Relaxed structures: amorphous SiO2/HfO2 with an oxide layer of 50% Ba and 50% Mo

Each slab has the added oxide between SiO2 below and HfO2 above. Learned potentials melted, quenched and relaxed it. DFT then relaxed only its middle, for up to 12 steps.

A slab (Ba4Hf24Mo4O112Si24), relaxed in r2SCAN:
168
Lattice="10.5 0 0 0 10.5 0 0 0 30" pbc="T T F"
O 6.931 1.698 5.052
O 6.355 4.455 5.282
O 7.755 9.486 5.276
O 8.863 3.273 5.401
O 6.727 7.056 5.551
O 9.401 7.14 5.639
Si 7.271 3.165 5.696
Si 6.895 0.259 5.854
O 0.881 2.665 5.889
Si 8.002 7.991 5.938
O 5.298 10.439 5.856
O 4.234 6.1 5.966
Si 5.842 5.8 6.097
O 1.516 6.285 6.105
O 3.029 1.208 6.474
Si 10.006 3.238 6.538
O 3.01 3.944 6.496
Si 10.464 6.344 6.645
Si 2.876 5.554 6.69
Si 2.219 2.569 6.808
O 10.113 4.796 6.984
Si 4.367 0.51 7.059
O 7.133 3.147 7.309
O 7.339 0.576 7.412
O 8.03 8.326 7.522
O 6.109 5.636 7.684
O 9.803 2.257 7.857
O 5.075 1.674 7.962
O 4.183 9.731 8.021
O 10.271 7.116 8.069
Si 6.678 1.872 8.179
O 2.779 5.827 8.289
O 1.797 2.549 8.388
Si 8.895 7.682 8.727
Si 0.381 2.355 9.143
Si 6.7 5.576 9.213
O 7.95 6.576 9.424
Si 4.165 9.239 9.528
O 7.022 1.782 9.749
O 7.303 4.186 9.707
Si 2.636 6.471 9.722
O 3.63 7.732 9.709
O 9.187 8.762 9.903
O 0.384 1.009 10.064
O 0.278 3.585 10.201
O 5.653 9.341 10.162
O 3.136 10.182 10.337
O 1.224 6.837 10.428
O 5.654 5.89 10.474
O 3.145 5.217 10.584
Si 6.729 3.035 10.761
O 5.093 3.34 10.814
Si 4.578 4.825 11.152
Si 9.014 8.919 11.51
Si 0.382 0.866 11.695
Si 5.984 9.743 11.707
Si 0.332 3.719 11.855
Si 2.905 9.861 11.907
Si 1.025 7.295 11.981
O 7.422 8.776 11.957
O 6.4 0.678 12.14
O 9.74 10.255 12.055
O 7.324 3.324 12.194
O 9.925 7.693 12.181
O 1.919 8.623 12.173
O 1.874 0.57 12.351
O 10.365 2.229 12.365
O 9.98 4.936 12.351
O 1.873 3.802 12.498
O 4.437 9.504 12.46
O 4.27 5.068 12.749
Ba 7.818 5.849 12.668
O 1.791 6.345 13.053
Si 2.666 4.997 13.231
Ba 6.923 1.726 14.198
O 8.078 7.748 14.681
O 2.894 4.792 14.849
O 9.317 2.751 14.982
O 4.695 2.824 15.33
O 0.305 5.144 15.447
O 8.137 10.285 15.877
Mo 9.57 4.125 16.028
Mo 4.112 4.22 16.126
O 5.154 5.71 16.073
O 8.028 5.12 16.165
Mo 8.022 8.557 16.186
O 5.266 0.321 16.265
O 2.846 9.474 16.542
Ba 0.324 0.406 16.74
O 6.582 7.859 17.109
O 9.531 8.21 17.083
Mo 3.976 0.077 17.341
O 2.726 1.449 17.329
O 2.93 4.123 17.487
O 10.08 3.289 17.562
O 5.616 3.781 17.64
Hf 6.622 5.553 17.585
Ba 2.569 7.276 17.886
O 4.53 9.319 18.687
O 5.075 6.415 18.874
O 0.721 9.346 18.898
O 4.529 1.355 19.009
O 7.732 4.272 18.971
O 0.416 6.582 18.977
O 7.811 6.792 19.041
O 7.891 9.384 19.047
O 0.725 1.496 19.122
Hf 2.609 2.648 19.102
O 7.896 1.735 19.236
Hf 6.226 8.215 19.335
Hf 9.653 8.187 19.323
Hf 6.103 2.926 19.5
Hf 9.664 2.891 19.565
O 1.196 3.918 19.751
O 4.079 3.798 19.913
Hf 0.936 0.079 20.607
Hf 4.312 0.161 20.712
Hf 7.887 0.262 20.653
Hf 7.885 5.545 20.678
Hf 0.75 5.617 20.652
Hf 4.528 5.563 20.682
O 2.677 9.577 20.792
O 6.084 9.605 20.816
O 9.521 4.38 20.896
O 2.661 6.39 20.913
O 9.627 9.591 20.88
O 2.656 1.635 20.989
O 6.236 4.368 20.964
O 6.103 1.623 21.137
O 9.564 6.939 21.112
O 6.157 6.965 21.106
O 9.618 1.614 21.154
O 0.879 0.487 22.784
O 4.382 0.488 22.783
O 7.877 0.481 22.781
O 0.874 5.736 22.781
O 4.38 5.738 22.779
O 7.883 5.731 22.779
O 0.88 3.012 22.972
O 4.379 3.014 22.969
O 7.879 3.007 22.975
O 0.88 8.262 22.973
O 4.379 8.264 22.97
O 7.881 8.259 22.972
Hf 2.629 1.897 23.264
Hf 6.128 1.894 23.265
Hf 9.63 1.893 23.264
Hf 2.628 7.148 23.262
Hf 6.128 7.146 23.26
Hf 9.629 7.142 23.265
Hf 0.879 4.48 24.363
Hf 4.38 4.481 24.36
Hf 7.88 4.479 24.364
Hf 0.88 9.729 24.365
Hf 4.38 9.73 24.364
Hf 7.879 9.728 24.364
O 2.63 0.522 24.735
O 6.13 0.521 24.739
O 9.627 0.519 24.735
O 2.628 5.772 24.731
O 6.129 5.772 24.731
O 9.627 5.77 24.74
O 2.63 3.331 24.79
O 6.126 3.331 24.79
O 9.631 3.329 24.79
O 2.631 8.58 24.791
O 6.128 8.579 24.787
O 9.63 8.578 24.791

A slab (Ba4Hf24Mo4O112Si24), relaxed in r2SCAN:
168
Lattice="10.5 0 0 0 10.5 0 0 0 31" pbc="T T F"
O 0.493 5.216 5.497
O 2.573 7.153 5.685
O 10.473 7.84 5.94
O 10.097 2.412 6.1
Si 1.056 6.641 6.122
O 5.292 7.533 6.204
O 3.752 9.564 6.237
O 7.954 8.522 6.35
Si 0.107 3.94 6.489
Si 3.743 7.962 6.537
O 7.368 5.939 6.565
O 5.491 1.182 6.703
Si 6.806 7.455 6.82
O 10.063 10.273 6.827
Si 9.496 8.738 6.892
O 2.925 1.389 6.976
Si 4.159 0.345 7.129
O 8.011 1.134 7.237
Si 9.605 1.288 7.209
O 1.523 3.655 7.193
O 6.892 3.44 7.357
O 9.396 4.462 7.427
Si 6.64 1.864 7.634
Si 7.82 4.749 7.59
O 1.114 6.364 7.714
Si 2.595 2.684 7.866
O 3.295 7.754 8.101
O 3.906 3.559 8.186
O 6.683 7.696 8.432
O 9.544 8.254 8.453
O 10.08 1.79 8.703
O 5.128 5.672 8.654
O 4.412 10.347 8.665
Si 2.109 6.927 8.846
O 7.615 5.301 9.108
O 6.284 1.548 9.2
O 2.072 2.208 9.303
Si 4.027 4.717 9.306
Si 6.416 6.373 9.316
O 2.718 5.62 9.602
Si 5.199 0.544 9.899
O 1.189 7.754 9.886
Si 0.636 1.935 9.962
Si 10.044 7.944 9.974
O 4.569 4.187 10.723
O 0.673 0.612 10.818
O 4.188 1.412 10.817
O 9.406 6.688 10.77
O 6.065 6.81 10.797
O 9.59 9.191 10.863
O 5.878 10.01 10.961
O 0.542 3.146 11.09
O 8.249 4.56 11.783
Si 0.024 10.06 11.881
Si 8.885 5.944 12.144
Si 4.203 4.346 12.284
Si 3.875 1.554 12.398
Si 6.042 6.803 12.385
Si 1.431 3.264 12.463
O 2.582 4.484 12.451
O 1.117 9.249 12.648
Si 5.701 9.746 12.576
O 2.329 1.9 12.67
O 9.441 0.334 12.831
Ba 7.546 2.556 12.756
O 4.688 2.913 12.924
O 5.032 5.601 12.899
O 7.573 6.792 12.909
O 5.309 8.184 12.87
O 4.496 0.236 13.099
O 10.068 5.949 13.272
O 7.035 10.09 13.36
O 0.464 3.486 13.714
Ba 1.885 7.33 13.788
Si 8.497 10.431 14.141
O 8.316 4.254 14.75
O 8.284 1.343 14.861
Mo 9.98 4.634 14.926
O 8.923 9.256 15.102
O 3.227 9.014 15.339
O 2.439 5.365 15.639
Ba 7.459 7.326 15.738
O 9.917 6.162 15.89
O 1.339 0.519 16.071
O 5.191 5.506 16.136
O 0.037 3.79 16.409
Mo 2.874 10.326 16.416
O 4.205 1.083 16.499
Mo 3.654 5.307 16.899
Ba 9.379 1.151 17.076
O 6.204 2.873 17.148
O 6.658 0.181 17.428
Mo 5.596 1.461 17.849
O 3.439 3.815 17.975
Hf 9.905 5.264 17.984
O 8.256 6.474 17.97
O 3.458 6.693 17.986
O 2.863 9.69 18.061
O 8.9 3.384 18.343
O 0.733 6.628 18.35
O 4.205 1.319 19.275
O 0.986 4.423 19.515
O 6.652 1.846 19.565
O 6.292 8.374 19.552
Hf 2.18 6.914 19.672
O 1.557 1.52 19.774
Hf 2.681 3.294 19.822
O 6.395 4.981 19.75
Hf 7.481 6.832 19.778
O 1.143 8.777 19.799
Hf 7.845 3.498 19.96
O 9.024 5.295 20.118
Hf 2.662 10.19 20.084
O 3.399 5.339 20.426
O 3.568 8.269 20.398
O 9.515 0.052 20.76
O 8.796 7.731 20.918
Hf 5.441 1.471 21.215
O 4.116 3.077 21.231
Hf 5.37 8.711 21.249
Hf 0.167 1.513 21.307
O 9.35 3.053 21.265
Hf 0.091 4.841 21.278
Hf 5.145 4.898 21.325
Hf 10.328 8.804 21.274
O 4.11 10.451 21.434
O 1.077 6.68 21.542
O 6.181 6.763 21.703
O 1.426 3.305 21.773
O 6.572 3.304 21.782
O 1.403 10.343 21.823
O 6.58 10.316 21.782
O 0.129 1.539 23.41
O 5.379 1.542 23.414
O 0.13 5.04 23.406
O 5.379 5.045 23.416
O 0.128 8.539 23.407
O 5.378 8.542 23.417
O 2.659 1.538 23.614
O 7.909 1.538 23.6
O 2.66 5.037 23.61
O 7.909 5.038 23.602
O 2.659 8.54 23.612
O 7.905 8.536 23.608
Hf 1.546 3.288 23.895
Hf 6.794 3.288 23.892
Hf 1.546 6.788 23.892
Hf 6.792 6.786 23.899
Hf 1.545 10.287 23.895
Hf 6.794 10.288 23.894
Hf 4.133 1.538 25.002
Hf 9.38 1.536 24.992
Hf 4.131 5.038 25.003
Hf 9.382 5.035 24.991
Hf 4.131 8.538 25.004
Hf 9.383 8.534 24.993
O 0.177 3.291 25.366
O 2.986 3.288 25.427
O 5.429 3.291 25.368
O 8.236 3.286 25.415
O 0.178 6.785 25.363
O 2.986 6.789 25.423
O 5.428 6.789 25.378
O 8.236 6.784 25.421
O 0.178 10.284 25.366
O 2.987 10.289 25.426
O 5.431 10.291 25.372
O 8.237 10.289 25.416

A slab (Ba4Hf24Mo4O112Si24), relaxed in r2SCAN:
168
Lattice="10.5 0 0 0 10.5 0 0 0 30" pbc="T T F"
O 1.396 0.926 5.167
O 4.021 1.155 5.209
O 2.792 8.955 5.214
O 6.609 2.054 5.362
O 0.823 3.657 5.472
Si 2.76 0.124 5.627
O 9.337 1.757 5.614
O 4.731 3.863 5.737
O 4.261 6.503 5.664
Si 0.438 2.083 5.857
Si 5.057 2.26 5.895
Si 2.963 7.455 6.045
O 1.676 6.366 6.061
O 9.622 5.495 6.274
Si 7.914 2.068 6.367
Si 0.707 5.04 6.411
Si 5.08 5.308 6.462
O 6.716 5.609 6.475
Si 8.201 5.135 7.044
O 8.079 3.522 7.072
O 2.84 0.066 7.246
O 0.707 1.94 7.439
O 5.08 1.998 7.508
O 3.342 8.028 7.522
O 7.493 1.018 7.558
O 5.368 9.921 7.821
O 1.086 4.467 7.923
O 4.499 5.243 7.991
Si 3.788 9.513 8.015
Si 6.01 0.874 8.237
O 8.447 5.785 8.501
Si 0.792 3.009 8.642
O 9.206 8.42 9.169
O 9.815 2.869 9.385
O 0.426 6.66 9.355
Si 9.3 6.802 9.421
Si 4.207 5.271 9.585
O 3.633 9.783 9.578
O 6.055 1.072 9.81
O 1.875 2.762 9.795
O 2.659 5.622 9.883
O 1.076 9.901 9.975
O 9.197 0.294 10.091
Si 10.053 9.436 10.16
O 5.073 6.481 10.253
O 4.565 3.945 10.523
Si 1.615 6.685 10.468
Si 9.438 1.827 10.578
Si 2.591 9.784 10.808
O 8.837 6.468 10.955
O 2.273 8.071 10.96
Si 6.606 1.229 11.292
O 8.012 2.032 11.306
Si 1.699 2.282 11.357
O 2.469 0.873 11.478
O 0.125 1.969 11.656
O 9.966 8.696 11.659
O 0.796 6.308 11.873
Si 5.178 6.382 11.871
Si 5.219 3.734 12.041
Si 9.83 7.068 12.097
O 3.739 9.504 12.135
O 6.435 10.285 12.074
O 5.727 2.235 12.156
O 6.108 5.091 12.233
O 2.051 3.583 12.315
O 5.747 7.777 12.411
O 3.65 5.965 12.456
Si 5.214 9.307 12.692
Si 2.963 4.607 13.232
O 4.287 3.688 13.4
O 9.494 7.107 13.624
Ba 2.181 7.866 13.832
Ba 8.439 9.675 13.896
O 8.948 1.728 14.12
O 5.198 9.435 14.302
O 7.648 4.166 14.562
O 2.394 5.184 14.611
O 1.24 10.395 14.583
O 4.35 6.917 15.237
O 7.197 7.718 15.199
Mo 8.012 2.629 15.276
O 6.55 1.706 15.582
Ba 9.158 5.927 15.869
Mo 5.617 8.04 15.858
O 0.348 8.174 15.887
Ba 4.033 1.434 16.032
Mo 0.54 9.907 16.12
O 9.453 0.103 16.303
Hf 3.376 5.371 16.621
O 8.966 3.218 16.764
O 5.413 9.626 16.799
O 2.194 3.78 16.898
O 5.021 4.201 16.896
O 1.865 10.208 17.333
O 2.635 7.206 17.421
O 5.731 7.27 17.491
O 8.694 7.964 17.605
O 0.251 2.061 18.633
O 3.795 2.349 18.651
O 7.085 2.335 18.68
O 0.133 4.685 18.7
O 7.407 4.856 18.663
O 7.436 10.081 18.749
Hf 8.98 3.272 18.812
Hf 1.898 3.353 18.824
Hf 5.475 3.666 18.779
O 3.531 4.95 18.758
Hf 2.328 8.679 18.771
Hf 5.554 8.98 18.797
O 3.853 10.139 18.76
O 0.016 9.425 18.922
Mo 8.763 8.759 19.121
O 4.122 7.814 19.665
O 6.99 7.852 19.791
O 1.7 7.148 20.046
O 9.248 7.187 20.124
Hf 0.278 0.714 20.228
Hf 3.77 0.972 20.278
Hf 7.147 1.016 20.314
Hf 0.236 5.827 20.318
Hf 7.38 5.969 20.276
Hf 3.511 6.091 20.334
O 1.966 1.937 20.435
O 8.993 1.93 20.393
O 5.477 5.06 20.547
O 5.449 2.172 20.562
O 1.933 4.642 20.744
O 1.985 9.915 20.669
O 5.556 10.069 20.685
O 8.966 4.662 20.758
O 8.942 9.937 20.802
O 0.221 0.618 22.402
O 3.731 0.618 22.404
O 7.221 0.619 22.404
O 0.226 5.87 22.401
O 3.729 5.867 22.403
O 7.223 5.869 22.403
O 0.226 3.338 22.591
O 3.728 3.337 22.593
O 7.23 3.339 22.595
O 0.222 8.59 22.605
O 3.725 8.589 22.602
O 7.22 8.588 22.603
Hf 1.977 4.452 22.88
Hf 5.478 4.455 22.88
Hf 8.977 4.453 22.881
Hf 1.973 9.7 22.886
Hf 5.473 9.705 22.891
Hf 8.97 9.702 22.888
Hf 0.224 1.866 23.985
Hf 3.726 1.866 23.986
Hf 7.226 1.867 23.988
Hf 0.222 7.112 23.991
Hf 3.724 7.113 23.991
Hf 7.22 7.113 23.992
O 1.974 0.567 24.358
O 5.474 0.57 24.367
O 8.971 0.567 24.361
O 1.974 3.008 24.404
O 5.476 3.013 24.406
O 8.978 3.011 24.41
O 1.973 5.813 24.357
O 5.475 5.815 24.361
O 8.974 5.815 24.359
O 1.973 8.256 24.414
O 5.471 8.26 24.42
O 8.97 8.257 24.415

A slab (Ba4Hf24Mo4O112Si24), relaxed in r2SCAN:
168
Lattice="10.5 0 0 0 10.5 0 0 0 30" pbc="T T F"
O 1.267 0.123 5.123
O 0.49 7.967 5.228
O 6.557 0.323 5.317
O 2.345 2.781 5.295
O 3.813 0.568 5.435
O 9.202 10.196 5.364
O 9.549 5.747 5.616
O 5.148 8.707 5.724
Si 0.176 9.542 5.695
Si 2.338 1.19 5.753
O 1.743 5.409 5.78
O 7.135 4.186 5.941
O 4.388 4.452 6.008
Si 0.481 6.482 6.013
O 7.004 6.656 6.037
Si 5.132 10.328 5.98
Si 2.765 4.144 6.15
Si 7.849 10.387 6.248
Si 8.097 5.47 6.317
Si 6.256 7.944 6.655
Si 5.749 4.013 6.832
O 7.51 8.94 6.919
O 1.971 1.234 7.336
O 0.181 9.492 7.309
O 5.652 2.505 7.385
O 7.8 0.941 7.51
O 5.297 0.058 7.606
O 0.517 6.892 7.587
O 2.685 3.723 7.72
O 8.501 5.274 7.892
O 5.387 7.601 7.986
Si 6.307 1.23 8.157
O 5.978 4.854 8.222
Si 0.326 8.301 8.377
Si 2.272 2.344 8.466
Si 7.358 5.229 9.022
O 9.475 8.172 9.31
O 3.467 1.798 9.406
O 0.979 2.642 9.39
O 1.542 8.598 9.407
Si 5.649 7.42 9.555
O 6.468 1.458 9.737
O 7.091 6.677 9.685
O 7.811 4.291 10.251
O 5.794 8.861 10.279
O 4.573 6.504 10.36
O 4.373 3.876 10.6
O 1.34 4.822 10.825
Si 3.718 2.414 10.876
Si 0.95 3.218 10.918
Si 9.358 8.076 10.919
Si 1.61 8.814 11.037
Si 6.321 1.468 11.355
Si 4.612 5.254 11.397
O 9.683 6.562 11.438
O 0.007 9.054 11.524
O 2.404 10.008 11.637
O 4.754 1.547 11.732
O 2.318 2.577 11.657
O 1.925 7.335 11.667
O 7.984 8.393 11.661
Si 6.537 9.083 11.7
O 10.269 2.762 11.831
Si 7.406 4.207 11.82
O 6.882 0.118 11.988
Si 1.863 5.787 12.007
O 7.098 2.66 12.103
O 6.074 5.119 12.095
O 3.383 5.399 12.477
O 5.607 8.427 12.84
O 8.531 4.73 12.885
Si 9.67 5.86 12.874
Ba 0.826 0.793 13.116
O 0.745 5.497 13.249
O 9.259 6.861 14.139
O 3.13 1.924 14.499
O 5.81 6.368 14.599
Mo 5.457 8.077 14.683
O 3.785 8.374 15.031
O 6.725 9.436 15.003
O 10.194 9.495 15.08
O 7.567 2.686 15.593
Mo 9.841 7.898 15.555
O 10.289 2.203 15.665
O 5.454 1.096 16.143
Mo 3.841 1.887 16.059
Ba 1.154 4.482 16.076
O 0.804 7.155 16.137
Ba 6.295 4.949 16.536
Mo 8.86 2.329 16.649
O 3.643 3.619 16.689
O 5.775 7.98 16.729
O 8.635 7.817 16.888
Hf 6.403 9.888 16.95
O 2.837 0.803 16.971
O 8.315 0.573 17.171
O 9.026 4.151 17.201
Ba 3.358 7.684 17.733
O 4.883 9.917 18.4
O 1.929 5.339 18.555
O 4.717 5.524 18.576
O 9.836 2.215 18.694
O 4.673 2.321 18.767
O 7.327 5.787 18.812
O 7.293 9.383 18.803
O 2.113 9.601 18.846
O 2.114 2.364 18.892
O 7.407 2.479 18.883
Hf 8.43 7.569 18.998
Hf 3.375 0.675 19.128
Hf 3.475 4.004 19.072
Hf 8.702 0.52 19.294
Hf 8.673 4.157 19.289
O 9.809 6.177 19.321
O 9.764 9.089 19.298
Hf 0.991 5.715 20.307
Hf 5.852 5.873 20.287
O 4.87 7.659 20.278
Hf 5.86 9.364 20.339
Hf 0.77 2.325 20.356
Hf 5.98 2.362 20.361
Hf 0.933 9.436 20.378
O 10.18 4.034 20.578
O 4.836 4.082 20.64
O 4.804 0.59 20.668
O 10.154 0.639 20.665
O 7.365 0.61 20.799
O 2.209 4.088 20.829
O 7.362 4.137 20.847
O 1.714 7.563 20.757
O 7.426 7.627 20.772
O 2.151 0.647 20.862
O 0.953 2.353 22.488
O 6.199 2.359 22.494
O 0.945 5.857 22.492
O 6.197 5.853 22.479
O 0.946 9.347 22.494
O 6.199 9.348 22.487
O 3.477 2.351 22.687
O 8.726 2.355 22.682
O 3.47 5.852 22.68
O 8.724 5.855 22.691
O 3.474 9.351 22.682
O 8.725 9.356 22.695
Hf 2.362 0.601 22.973
Hf 7.613 0.605 22.977
Hf 2.361 4.102 22.971
Hf 7.61 4.105 22.972
Hf 2.356 7.602 22.976
Hf 7.612 7.604 22.972
Hf 4.945 2.352 24.076
Hf 10.197 2.355 24.071
Hf 4.947 5.852 24.064
Hf 10.195 5.854 24.079
Hf 4.945 9.349 24.069
Hf 10.197 9.353 24.081
O 0.99 0.604 24.444
O 6.238 0.602 24.445
O 0.99 4.106 24.444
O 6.239 4.109 24.444
O 6.238 7.599 24.44
O 3.799 0.6 24.5
O 9.05 0.611 24.506
O 3.799 4.104 24.497
O 9.048 4.103 24.501
O 0.989 7.604 24.454
O 3.798 7.602 24.496
O 9.047 7.605 24.506

A slab (Ba4Hf24Mo4O112Si24), relaxed in r2SCAN:
168
Lattice="10.5 0 0 0 10.5 0 0 0 31" pbc="T T F"
O 7.506 3.908 5.443
O 5.923 6.235 5.633
O 10.264 2.8 5.72
Si 8.931 3.667 6.229
Si 6.281 4.722 6.204
O 4.933 3.802 6.276
O 3.517 6.931 6.262
O 5.306 8.948 6.275
O 1.143 0.468 6.351
O 2.437 2.69 6.357
O 9.44 5.187 6.539
Si 5.055 7.336 6.498
O 4.754 1.205 6.568
Si 0.943 2.064 6.636
O 1.452 8.335 6.757
Si 3.985 2.627 6.905
O 1.377 5.684 7.082
Si 4.836 10.209 7.233
Si 2.263 7.018 7.265
Si 1.723 9.815 7.335
O 8.547 2.899 7.612
O 6.855 5.044 7.693
O 3.308 9.922 7.661
Si 10.419 5.594 7.76
O 5.298 7.05 8.086
O 0.447 2.175 8.205
O 3.798 2.827 8.51
O 10.167 6.987 8.537
O 5.816 10.239 8.539
Si 6.586 6.3 8.678
O 7.691 7.498 8.743
Si 9.658 3 8.79
O 2.628 7.058 8.845
O 1.031 9.946 8.757
O 10.247 4.505 8.943
Si 9.057 7.569 9.573
O 7.226 1.318 9.95
Si 5.91 0.419 9.985
O 9.533 9.031 9.983
Si 3.689 2.539 10.062
O 6.453 5.816 10.225
Si 0.574 9.469 10.224
O 9.236 2.712 10.297
O 4.585 1.24 10.364
Si 2.842 7.361 10.427
O 4.159 8.268 10.635
O 2.216 2.297 10.69
O 4.255 3.901 10.697
O 1.502 8.235 10.842
O 8.714 6.865 11.004
Si 7.992 2.106 11.12
O 6.144 9.867 11.173
O 0.481 0.083 11.362
O 3.058 6.099 11.477
Si 7.223 6.453 11.53
O 6.914 3.106 11.77
Si 5.182 8.743 11.806
Si 3.755 4.682 12.01
O 6.244 7.572 12.179
O 8.644 1.179 12.274
Si 2.067 2.307 12.329
Si 10.189 0.717 12.657
O 7.538 5.443 12.74
O 2.988 1.101 12.842
O 2.6 3.806 12.765
O 0.549 2.109 12.86
O 5.085 4.721 12.949
Si 6.629 4.1 13.043
O 4.335 9.3 13.047
Si 3.726 0.098 13.916
O 10.049 10.228 13.875
Ba 1.055 8.272 14.336
O 7.209 3.481 14.368
O 4.81 0.915 14.717
Ba 7.294 0.902 14.9
O 2.615 9.994 14.918
O 6.257 9.056 15.826
Ba 8.012 5.492 15.947
O 5.654 4.435 16.195
O 2.369 6.679 16.43
O 10.217 7.147 16.563
Ba 3.171 0.94 17
O 8.753 1.336 17.111
O 5.769 1.841 17.168
O 0.78 2.355 17.218
O 6.378 6.891 17.462
Mo 6.136 8.611 17.488
Mo 5.768 3.518 17.636
Mo 1.092 6.655 17.583
Mo 10.133 1.442 18.119
O 4.5 9.288 18.131
O 7.491 4.093 18.151
O 0.759 5.017 18.203
O 7.557 9.403 18.224
O 0.58 10.375 18.151
O 4.127 3.872 18.303
O 1.484 7.851 18.902
O 9.829 2.679 19.579
O 9.401 0.241 19.977
O 2.407 2.8 20.003
O 5.913 2.927 19.96
O 6.038 8.184 20.006
O 9.395 8.178 19.995
O 6.008 0.222 20.109
O 2.492 5.376 20.124
O 5.897 5.407 20.09
Hf 0.58 9.398 20.072
O 2.527 10.396 20.07
Hf 0.781 4.156 20.244
Hf 7.601 4.24 20.238
O 9.415 5.265 20.159
Hf 4.392 9.495 20.221
Hf 4.138 4.064 20.37
Hf 7.724 9.364 20.351
O 4.001 7.899 21.398
Hf 2.443 1.437 21.526
Hf 5.934 6.786 21.528
Hf 9.451 6.78 21.521
O 0.835 7.911 21.542
Hf 9.518 1.535 21.569
Hf 5.998 1.578 21.557
O 7.841 2.705 21.565
Hf 2.418 6.681 21.622
O 4.187 2.624 21.807
O 0.671 2.692 21.783
O 7.71 7.909 21.827
O 0.672 0.115 21.909
O 4.256 0.137 22
O 7.75 0.173 22.02
O 0.701 5.376 21.991
O 4.216 5.405 22.043
O 7.64 5.423 21.985
O 2.458 1.291 23.675
O 5.958 1.295 23.675
O 9.459 1.29 23.677
O 2.456 6.538 23.659
O 5.954 6.542 23.659
O 9.46 6.539 23.663
O 2.458 4.009 23.86
O 5.959 4.013 23.862
O 9.461 4.009 23.858
O 2.457 9.264 23.867
O 5.959 9.267 23.87
O 9.457 9.263 23.866
Hf 0.71 5.125 24.141
Hf 4.207 5.125 24.141
Hf 7.711 5.125 24.139
Hf 0.708 10.377 24.158
Hf 4.208 10.377 24.157
Hf 7.709 10.379 24.16
Hf 2.457 7.784 25.248
Hf 5.957 7.785 25.248
Hf 9.457 7.787 25.25
Hf 2.458 2.541 25.258
Hf 5.96 2.543 25.257
Hf 9.46 2.543 25.257
O 0.711 1.244 25.634
O 4.209 1.243 25.633
O 7.709 1.246 25.634
O 0.711 6.489 25.618
O 4.206 6.488 25.616
O 7.706 6.49 25.612
O 0.708 3.687 25.676
O 4.207 3.686 25.674
O 7.711 3.688 25.672
O 0.706 8.931 25.68
O 4.206 8.929 25.678
O 7.708 8.931 25.681
